Relaxed structures from a DFT study of O on As's site at the Ga core of the 30° Shockley partial in GaAs (F-43m)

They can include metastable forms and reference structures, such as a clean host or a free molecule. Learned potentials proposed many of the starting structures, and made any amorphous part.

The defect in the dipole's cell (As287Ga288O, charge +1), relaxed in r2SCAN:
576
Lattice="21.4436 -19.6645 0.9696 20.3312 19.6645 -0.8532 0 0 16.0337" pbc="T T T"
As 12.495 9.408 -0.38
Ga 14.822 10.221 -0.271
Ga 28.723 10.223 -0.275
As 17.196 6.13 -0.187
Ga 26.461 6.935 -0.19
As 19.496 9.389 -0.197
As 26.427 9.386 -0.191
As 14.854 12.678 -0.226
Ga 17.181 13.493 -0.164
As 21.913 2.851 -0.053
Ga 17.26 3.678 -0.116
Ga 24.22 3.666 -0.083
As 24.155 6.119 -0.13
Ga 19.514 6.936 -0.131
Ga 21.81 10.211 -0.137
As 21.809 12.662 -0.123
Ga 24.12 13.48 -0.147
As 17.254 15.943 -0.062
As 24.14 15.932 -0.075
Ga 19.585 16.778 -0.026
As 12.97 -0.458 0.142
Ga 15.214 0.411 0.053
Ga 22.024 0.399 0.056
Ga 26.858 -2.856 0.238
Ga 12.987 -2.92 0.288
As 31.644 -3.583 0.386
Ga 10.729 -6.307 0.472
Ga 31.623 -6.064 0.478
As 10.757 -3.898 0.477
As 8.391 -7.009 0.6
Ga 6.103 -2.899 0.721
Ga 33.999 -2.804 0.847
As 6.143 -0.426 0.86
Ga 3.905 0.443 0.966
As 41.228 -0.426 1.097
Ga 38.937 0.404 1.151
As 4.223 2.885 1.204
As 34.163 -0.365 1.273
Ga 6.584 3.687 1.268
As 6.64 6.145 1.368
Ga 34.492 3.745 1.505
As 34.528 6.187 1.539
Ga 8.985 6.931 1.553
Ga 11.318 10.261 1.592
As 11.428 2.808 1.682
As 32.192 2.995 1.678
As 13.686 6.129 1.715
Ga 29.908 6.997 1.682
As 29.874 9.436 1.715
As 9.584 -0.623 1.764
Ga 13.742 3.671 1.796
As 27.621 6.137 1.807
Ga 16.009 6.943 1.792
As 15.99 9.401 1.751
Ga 18.303 10.228 1.771
Ga 25.269 10.201 1.821
As 18.339 12.677 1.846
As 25.263 12.651 1.839
As 18.433 2.858 1.913
As 25.38 2.857 1.926
Ga 20.744 3.674 1.937
Ga 27.678 3.68 1.862
As 20.679 6.128 1.887
Ga 22.995 6.934 1.872
As 22.957 9.387 1.867
Ga 20.662 13.494 1.882
As 30.042 -0.407 1.956
Ga 25.517 0.404 2.017
As 20.712 15.944 1.973
Ga 23.03 16.776 1.957
As 16.276 -0.415 2.115
As 23.211 -0.401 2.068
Ga 11.767 0.395 2.075
Ga 18.574 0.408 2.072
As 18.732 -16.795 2.205
Ga 21.043 -15.961 2.174
As 21.04 -3.68 2.193
Ga 16.407 -2.869 2.218
Ga 23.35 -2.858 2.201
As 21.109 -13.505 2.251
Ga 16.5 -12.671 2.314
Ga 23.429 -12.685 2.26
As 16.5 -10.22 2.336
As 23.454 -10.228 2.287
Ga 18.81 -9.405 2.291
Ga 25.78 -9.412 2.327
As 18.787 -6.951 2.275
As 25.768 -6.954 2.304
Ga 21.099 -6.135 2.258
As 14.114 -3.705 2.308
As 28.052 -3.678 2.283
Ga 30.372 -2.82 2.314
Ga 14.153 -6.16 2.354
Ga 28.093 -6.133 2.372
Ga 9.558 -3.011 2.408
Ga 32.17 0.655 2.376
As 30.447 -10.257 2.474
Ga 11.865 -9.443 2.477
As 11.857 -7 2.5
As 32.787 -6.93 2.521
Ga 7.235 -6.201 2.618
Ga 35.123 -6.14 2.729
As 7.251 -3.757 2.67
Ga 7.498 0.414 2.747
As 35.187 -3.688 2.831
Ga 37.541 -2.888 2.919
As 2.836 -0.426 2.975
Ga 0.552 0.417 3.036
As 37.792 -0.439 3.141
Ga 35.508 0.364 3.24
As 7.8 2.827 3.261
As 35.619 2.853 3.46
Ga 10.174 3.587 3.61
As 10.168 6.073 3.593
Ga 33.381 6.987 3.565
As 12.472 9.404 3.631
Ga 31.086 3.846 3.694
As 31.051 6.261 3.687
Ga 12.496 6.929 3.695
Ga 14.784 10.24 3.711
Ga 28.705 10.222 3.742
As 14.926 2.856 3.846
As 28.843 2.861 3.849
As 17.184 6.125 3.816
Ga 26.463 6.952 3.816
As 19.505 9.382 3.783
As 26.384 9.401 3.84
As 14.83 12.694 3.784
Ga 17.153 13.508 3.829
Ga 17.25 3.668 3.894
Ga 24.217 3.673 3.924
As 24.159 6.126 3.872
Ga 19.5 6.92 3.883
Ga 21.821 10.225 3.876
As 21.818 12.671 3.876
Ga 24.135 13.49 3.857
As 24.182 15.945 3.931
Ga 28.913 0.38 3.982
As 21.9 2.902 3.975
As 17.233 15.952 3.964
Ga 19.569 16.767 3.993
As 19.765 -0.405 4.07
As 26.627 -0.421 4.062
Ga 15.057 0.41 4.088
Ga 22.05 0.435 4.065
As 22.186 -16.787 4.173
Ga 17.581 -15.969 4.229
Ga 24.515 -15.955 4.185
As 17.577 -3.684 4.22
As 24.529 -3.688 4.222
Ga 19.878 -2.861 4.189
As 12.733 -0.435 4.199
As 17.642 -13.509 4.299
As 24.587 -13.499 4.269
Ga 19.952 -12.686 4.264
Ga 26.919 -12.685 4.331
As 19.967 -10.228 4.291
As 26.953 -10.223 4.349
Ga 22.284 -9.411 4.288
As 15.327 -6.962 4.343
As 22.265 -6.955 4.27
Ga 17.631 -6.139 4.281
Ga 24.585 -6.143 4.294
Ga 12.938 -2.885 4.301
Ga 26.848 -2.865 4.253
As 13.048 -10.242 4.442
Ga 15.349 -9.412 4.353
As 29.297 -6.932 4.404
As 31.658 -3.581 4.395
Ga 29.287 -9.404 4.454
Ga 10.665 -6.145 4.492
Ga 31.624 -6.062 4.49
As 10.634 -3.664 4.502
As 8.373 -6.995 4.612
Ga 6.172 -2.904 4.723
Ga 34.036 -2.842 4.845
As 6.419 -0.441 4.817
Ga 4.093 0.412 4.94
Ga 32.256 0.649 4.86
As 41.157 -0.434 5.13
Ga 38.868 0.407 5.202
As 4.251 2.869 5.203
As 34.381 -0.432 5.271
Ga 6.599 3.674 5.263
As 6.65 6.137 5.365
Ga 34.513 3.749 5.486
As 34.537 6.19 5.547
Ga 18.1 10.369 5.453
As 32.23 2.973 5.642
Ga 8.989 6.931 5.556
Ga 11.328 10.262 5.619
As 11.394 2.791 5.717
As 13.688 6.121 5.736
Ga 29.903 7.003 5.717
As 29.882 9.441 5.722
Ga 13.733 3.656 5.821
Ga 27.672 3.682 5.835
As 27.616 6.138 5.81
Ga 16.027 6.922 5.81
As 15.929 9.386 5.758
As 30.244 -0.35 5.95
As 18.442 2.882 5.921
As 25.376 2.857 5.93
Ga 22.992 6.937 5.866
As 22.838 9.377 5.936
Ga 25.192 10.193 5.866
As 25.236 12.637 5.858
As 18.34 12.714 5.869
Ga 20.691 13.474 5.897
Ga 18.597 0.423 6.048
Ga 20.728 3.745 5.978
As 20.65 6.242 5.953
As 20.719 15.929 5.978
Ga 23.036 16.772 5.956
As 16.306 -0.407 6.063
As 23.19 -0.413 6.082
Ga 25.483 0.403 6.053
As 18.718 -16.794 6.22
Ga 21.034 -15.959 6.188
As 21.039 -3.683 6.206
Ga 16.412 -2.864 6.212
Ga 23.348 -2.868 6.206
As 21.104 -13.503 6.262
Ga 16.506 -12.669 6.319
Ga 23.423 -12.678 6.271
As 16.504 -10.219 6.349
As 23.452 -10.221 6.297
Ga 18.813 -9.405 6.302
Ga 25.778 -9.405 6.341
As 18.787 -6.952 6.288
As 25.774 -6.946 6.313
Ga 14.161 -6.159 6.348
Ga 21.099 -6.138 6.269
As 14.121 -3.704 6.285
As 28.074 -3.658 6.288
Ga 30.399 -2.782 6.315
Ga 11.63 0.388 6.273
Ga 11.873 -9.444 6.444
As 11.864 -7.003 6.439
Ga 28.102 -6.119 6.381
As 30.454 -10.258 6.486
As 32.785 -6.93 6.538
Ga 7.217 -6.221 6.642
Ga 9.521 -3.012 6.628
As 7.219 -3.781 6.718
Ga 35.118 -6.139 6.763
As 35.172 -3.686 6.872
As 2.874 -0.426 6.917
Ga 37.523 -2.886 6.958
Ga 0.585 0.415 6.993
Ga 7.351 0.427 6.951
As 37.708 -0.428 7.202
As 9.52 -0.617 7.253
Ga 35.412 0.44 7.333
As 7.76 2.848 7.291
As 35.603 2.897 7.482
Ga 10.15 3.603 7.631
As 10.159 6.084 7.603
Ga 33.373 6.992 7.57
As 12.505 9.408 7.649
Ga 31.087 3.727 7.679
As 31.071 6.18 7.683
Ga 12.492 6.934 7.709
Ga 28.714 10.224 7.734
As 28.814 2.885 7.846
As 17.279 6.256 7.842
Ga 26.456 6.93 7.823
As 26.411 9.382 7.818
Ga 14.833 10.231 7.791
As 14.846 12.681 7.798
Ga 29 0.441 7.914
As 14.991 2.906 7.855
Ga 24.223 3.674 7.93
Ga 17.316 3.759 7.904
As 24.147 6.125 7.88
As 21.723 12.543 7.908
Ga 24.063 13.405 7.874
Ga 17.172 13.476 7.903
As 24.11 15.88 7.944
As 26.699 -0.409 8.037
As 21.913 2.869 7.956
Ga 19.584 7.244 7.988
Ga 21.551 10.041 7.99
As 17.256 15.929 7.968
Ga 19.586 16.771 8
As 19.724 -0.409 8.084
Ga 22.022 0.408 8.067
Ga 15.234 0.45 8.07
As 22.195 -16.789 8.172
Ga 17.581 -15.963 8.247
Ga 24.524 -15.957 8.183
As 17.561 -3.682 8.228
As 24.539 -3.68 8.227
Ga 19.865 -2.864 8.196
As 12.985 -0.433 8.158
As 17.641 -13.505 8.311
As 24.59 -13.502 8.268
Ga 19.951 -12.684 8.276
Ga 26.924 -12.695 8.333
As 19.969 -10.227 8.301
Ga 22.285 -9.408 8.299
As 22.271 -6.953 8.279
Ga 17.619 -6.138 8.29
Ga 24.59 -6.136 8.301
Ga 12.996 -2.902 8.304
Ga 26.859 -2.857 8.253
O 19.735 9.228 8.269
As 13.025 -10.222 8.449
As 26.954 -10.23 8.356
Ga 15.336 -9.412 8.361
As 15.311 -6.959 8.353
As 29.293 -6.935 8.414
As 31.64 -3.583 8.408
Ga 29.286 -9.408 8.463
Ga 10.731 -6.302 8.488
Ga 31.618 -6.063 8.505
As 10.764 -3.891 8.493
As 8.39 -7.007 8.616
Ga 6.08 -2.929 8.738
Ga 33.994 -2.804 8.873
As 6.137 -0.447 8.876
Ga 3.906 0.44 8.985
As 41.226 -0.431 9.115
Ga 38.936 0.406 9.177
As 4.224 2.882 9.221
As 34.16 -0.365 9.294
Ga 6.585 3.687 9.285
As 6.641 6.145 9.385
Ga 34.491 3.745 9.523
As 34.528 6.187 9.555
Ga 8.985 6.933 9.571
Ga 11.336 10.257 9.625
As 11.436 2.813 9.698
As 32.191 2.996 9.695
As 13.697 6.134 9.736
Ga 29.91 6.994 9.694
As 16.13 9.393 9.723
As 29.883 9.434 9.715
Ga 18.563 10.047 9.685
As 9.587 -0.621 9.778
Ga 13.752 3.679 9.816
As 27.623 6.133 9.817
Ga 16.018 6.948 9.817
Ga 25.254 10.2 9.82
As 18.393 12.551 9.819
As 18.438 2.875 9.931
As 25.383 2.856 9.936
Ga 20.742 3.69 9.936
Ga 27.681 3.677 9.874
As 20.694 6.16 9.909
Ga 23.018 6.918 9.912
As 22.939 9.362 9.895
As 25.251 12.644 9.858
Ga 20.659 13.486 9.906
As 30.041 -0.406 9.973
Ga 25.52 0.402 10.03
As 20.713 15.935 9.993
Ga 23.028 16.765 9.974
As 16.28 -0.405 10.13
As 23.216 -0.412 10.069
Ga 11.77 0.4 10.092
Ga 18.577 0.417 10.086
As 18.732 -16.795 10.225
Ga 21.044 -15.962 10.193
As 21.042 -3.683 10.208
Ga 16.41 -2.862 10.233
Ga 23.353 -2.866 10.21
As 21.108 -13.506 10.268
Ga 16.499 -12.671 10.329
Ga 23.427 -12.685 10.278
As 23.45 -10.228 10.306
Ga 18.81 -9.406 10.307
Ga 25.775 -9.412 10.347
As 18.788 -6.952 10.29
As 25.765 -6.955 10.322
Ga 21.1 -6.137 10.274
As 14.117 -3.699 10.323
As 28.05 -3.677 10.301
Ga 30.369 -2.818 10.334
As 16.501 -10.221 10.353
Ga 14.155 -6.156 10.368
Ga 28.09 -6.132 10.391
Ga 9.555 -3.01 10.422
Ga 32.168 0.656 10.396
As 30.457 -10.256 10.495
Ga 11.871 -9.442 10.485
As 11.86 -6.998 10.514
As 32.792 -6.932 10.543
Ga 7.227 -6.204 10.631
As 7.248 -3.761 10.687
Ga 35.128 -6.144 10.765
Ga 7.495 0.408 10.76
As 35.19 -3.691 10.852
Ga 37.548 -2.897 10.95
As 2.837 -0.434 10.991
Ga 0.553 0.414 11.052
As 37.791 -0.445 11.162
Ga 35.508 0.363 11.259
As 7.801 2.825 11.275
As 35.618 2.853 11.478
Ga 10.176 3.589 11.623
As 10.172 6.076 11.606
Ga 33.38 6.987 11.581
As 12.55 9.41 11.631
Ga 31.084 3.847 11.711
As 31.05 6.262 11.703
Ga 12.501 6.937 11.711
Ga 14.905 10.222 11.735
Ga 28.726 10.222 11.738
As 17.199 6.128 11.84
Ga 26.475 6.945 11.832
As 19.529 9.367 11.846
As 26.416 9.395 11.819
As 14.861 12.677 11.796
Ga 17.207 13.422 11.846
As 14.93 2.856 11.864
As 28.841 2.862 11.866
Ga 17.254 3.675 11.918
Ga 24.225 3.66 11.94
As 24.176 6.112 11.904
Ga 19.53 6.92 11.919
Ga 21.832 10.2 11.912
As 21.818 12.658 11.9
Ga 24.129 13.485 11.882
As 24.183 15.942 11.948
Ga 28.911 0.381 11.999
As 21.915 2.869 11.955
As 17.251 15.896 11.96
Ga 19.563 16.767 12.008
As 19.765 -0.411 12.081
As 26.625 -0.42 12.078
Ga 15.058 0.41 12.105
Ga 22.058 0.412 12.061
As 22.188 -16.788 12.19
Ga 17.579 -15.966 12.247
Ga 24.516 -15.954 12.201
As 17.576 -3.687 12.234
As 24.527 -3.688 12.238
Ga 19.877 -2.866 12.202
As 12.734 -0.435 12.215
As 17.64 -13.507 12.316
As 24.587 -13.498 12.285
Ga 19.95 -12.685 12.281
Ga 26.918 -12.683 12.347
As 19.964 -10.227 12.309
Ga 22.281 -9.41 12.306
As 22.263 -6.955 12.287
Ga 17.63 -6.141 12.296
Ga 24.583 -6.142 12.311
Ga 12.939 -2.885 12.316
Ga 26.846 -2.865 12.27
As 26.954 -10.221 12.365
Ga 15.346 -9.412 12.368
As 15.325 -6.963 12.357
As 29.298 -6.93 12.421
As 31.657 -3.58 12.411
As 13.045 -10.242 12.457
Ga 29.289 -9.403 12.469
Ga 10.667 -6.143 12.504
Ga 31.626 -6.061 12.507
As 10.634 -3.662 12.515
As 8.377 -6.995 12.621
Ga 6.171 -2.904 12.74
As 6.42 -0.44 12.834
Ga 34.036 -2.843 12.862
Ga 32.254 0.651 12.879
Ga 4.094 0.414 12.953
As 41.154 -0.432 13.143
Ga 38.869 0.413 13.215
As 4.253 2.871 13.218
As 34.378 -0.433 13.289
Ga 6.601 3.677 13.275
As 6.653 6.14 13.379
Ga 34.512 3.75 13.503
As 34.535 6.191 13.565
Ga 8.992 6.934 13.568
Ga 11.358 10.26 13.608
As 11.387 2.786 13.73
As 32.228 2.976 13.66
As 13.681 6.114 13.747
Ga 29.906 7.005 13.735
As 29.88 9.441 13.736
Ga 13.723 3.649 13.832
As 27.621 6.138 13.831
Ga 16.013 6.93 13.823
As 16.007 9.389 13.781
Ga 18.322 10.21 13.825
Ga 25.279 10.197 13.847
As 18.439 2.856 13.937
Ga 27.671 3.682 13.854
As 20.693 6.111 13.921
Ga 23.003 6.927 13.898
As 22.975 9.379 13.904
As 25.259 12.645 13.872
As 18.353 12.658 13.874
Ga 20.671 13.486 13.908
As 30.241 -0.348 13.967
As 25.377 2.852 13.951
Ga 20.752 3.66 13.961
As 20.721 15.939 13.988
Ga 23.037 16.781 13.968
As 16.302 -0.422 14.078
As 23.188 -0.415 14.097
Ga 18.592 0.406 14.06
Ga 25.481 0.399 14.072
As 18.719 -16.79 14.236
Ga 21.035 -15.957 14.203
As 21.037 -3.684 14.222
Ga 16.409 -2.875 14.227
Ga 23.347 -2.868 14.223
As 21.104 -13.501 14.278
Ga 16.504 -12.667 14.336
Ga 23.423 -12.676 14.287
As 23.452 -10.22 14.313
Ga 18.809 -9.405 14.32
As 18.785 -6.952 14.305
As 25.773 -6.943 14.331
Ga 21.096 -6.138 14.286
As 14.117 -3.71 14.301
As 28.072 -3.656 14.305
Ga 30.397 -2.781 14.331
Ga 11.627 0.384 14.289
As 16.5 -10.217 14.367
Ga 25.778 -9.403 14.357
Ga 14.158 -6.163 14.363
Ga 28.102 -6.117 14.396
As 30.473 -10.255 14.489
Ga 11.87 -9.446 14.46
As 11.86 -7.004 14.454
As 32.797 -6.93 14.546
Ga 9.525 -3.009 14.642
Ga 7.229 -6.213 14.654
As 7.226 -3.774 14.734
Ga 35.136 -6.147 14.771
As 35.179 -3.692 14.88
Ga 37.534 -2.9 14.947
As 2.875 -0.418 14.93
Ga 0.585 0.418 15.005
Ga 7.353 0.435 14.964
As 37.711 -0.435 15.207
As 9.518 -0.616 15.272
Ga 35.417 0.438 15.346
As 7.76 2.854 15.305
As 35.604 2.896 15.497
Ga 10.149 3.604 15.646
As 10.156 6.084 15.618
Ga 33.372 6.993 15.589
Ga 31.085 3.729 15.697
As 31.07 6.182 15.704
Ga 12.488 6.934 15.717
Ga 28.997 0.442 15.933
As 14.948 2.851 15.869
As 28.812 2.887 15.866
As 19.722 -0.415 16.102
As 26.697 -0.408 16.058
As 22.196 -16.786 16.187
Ga 24.525 -15.956 16.198
As 17.558 -3.686 16.246
As 24.535 -3.674 16.248
Ga 19.863 -2.867 16.213
Ga 17.581 -15.96 16.262
As 17.64 -13.502 16.328
As 24.592 -13.5 16.283
Ga 19.951 -12.682 16.292
Ga 26.926 -12.694 16.347
As 19.969 -10.225 16.318
Ga 22.285 -9.407 16.316
As 22.27 -6.951 16.296
Ga 17.616 -6.14 16.308
Ga 24.589 -6.132 16.319
As 26.96 -10.228 16.366
Ga 15.331 -9.413 16.38
As 15.308 -6.96 16.37
As 29.296 -6.934 16.426
As 13.018 -10.221 16.47
Ga 29.295 -9.407 16.467
